Relaxed point defects in SrTh3Al8 (Pmmn)

Each is one defect in a periodic cell, named by the atoms that it adds and removes. Nearby atoms may have rearranged, and its site needn't be the most stable one. Unless it was free, the lattice is the bulk crystal's, which may come from another functional.

One interstitial H atom (Al64HSr8Th24, net moment 0.4 μB), relaxed in r2SCAN with the lattice free:
97
Lattice="4.417 4.2266 0 0 8.4532 0 0 -21.1332 62.1283" pbc="T T T"
Al 1.111 3.17 0.027
Al 1.111 7.397 0.027
Al 3.319 3.17 1.568
Al 3.319 7.397 1.568
Sr 1.111 1.057 2.822
Sr 1.111 5.283 2.822
Al 3.319 3.17 4.218
Al 3.319 7.397 4.218
Al 1.111 3.17 5.502
Al 1.111 7.397 5.502
Th 3.319 1.057 6.792
Th 3.319 5.283 6.792
Al 1.11 -1.057 8.029
Al 1.111 3.17 8.029
Al 3.319 3.17 9.301
Al 3.319 7.397 9.301
Th 1.111 1.057 10.577
Th 1.111 5.283 10.577
Al 3.319 3.17 11.84
Al 3.319 7.397 11.84
Al 1.111 -1.057 13.105
Al 1.111 3.17 13.105
Th 3.319 1.057 14.375
Th 3.319 5.283 14.375
Al 1.111 -1.057 15.644
Al 1.11 3.17 15.644
Al 3.319 -1.057 16.907
Al 3.319 3.17 16.907
Th 1.111 -3.17 18.176
Th 1.111 1.057 18.176
Al 3.319 -1.057 19.446
Al 3.319 3.17 19.446
Al 1.111 -5.283 20.712
Al 1.111 -1.057 20.712
Th 3.319 -3.17 21.97
Th 3.319 1.057 21.97
Al 1.107 -5.283 23.254
Al 1.115 -1.057 23.254
Al 3.319 -1.057 24.538
Al 3.319 3.17 24.519
Th 1.111 -7.397 25.766
Th 1.111 -3.17 25.766
Al 3.319 -5.283 27.056
Al 3.319 -1.057 27.08
Al 1.139 -5.283 28.42
Al 1.082 -1.057 28.42
Sr 3.319 -3.117 29.723
Sr 3.319 1.003 29.723
H 3.319 -1.057 31.014
Sr 1.375 -9.51 32.387
Sr 0.846 -5.283 32.387
Al 3.319 -6.992 33.659
Al 3.319 -3.575 33.659
Al 1.111 -7.397 35.02
Al 1.111 -3.17 35.02
Th 3.319 -1.057 36.34
Th 3.319 -5.283 36.396
Al 1.111 -11.623 37.577
Al 1.111 -7.397 37.577
Al 3.319 -7.406 38.862
Al 3.319 -3.161 38.862
Th 1.112 -9.51 40.136
Th 1.109 -5.283 40.136
Al 3.319 -7.394 41.402
Al 3.319 -3.172 41.402
Al 1.111 -11.623 42.666
Al 1.111 -7.397 42.666
Th 3.319 -9.51 43.938
Th 3.319 -5.283 43.935
Al 1.111 -11.623 45.205
Al 1.111 -7.397 45.205
Al 3.319 -11.622 46.468
Al 3.319 -7.398 46.468
Th 1.11 -13.737 47.737
Th 1.111 -9.51 47.737
Al 3.319 -11.624 49.006
Al 3.319 -7.396 49.006
Al 1.111 -15.85 50.272
Al 1.111 -11.623 50.272
Th 3.319 -13.737 51.534
Th 3.319 -9.51 51.534
Al 1.111 -15.85 52.81
Al 1.111 -11.623 52.81
Al 3.319 -11.623 54.083
Al 3.319 -7.397 54.083
Th 1.11 -13.737 55.319
Th 1.111 -9.51 55.319
Al 3.319 -15.85 56.61
Al 3.319 -11.623 56.61
Al 1.111 -15.85 57.893
Al 1.111 -11.623 57.893
Sr 3.319 -13.737 59.289
Sr 3.319 -9.51 59.289
Al 1.111 -15.85 60.543
Al 1.111 -11.623 60.543
Al 3.319 -15.85 62.084
Al 3.319 -11.623 62.084
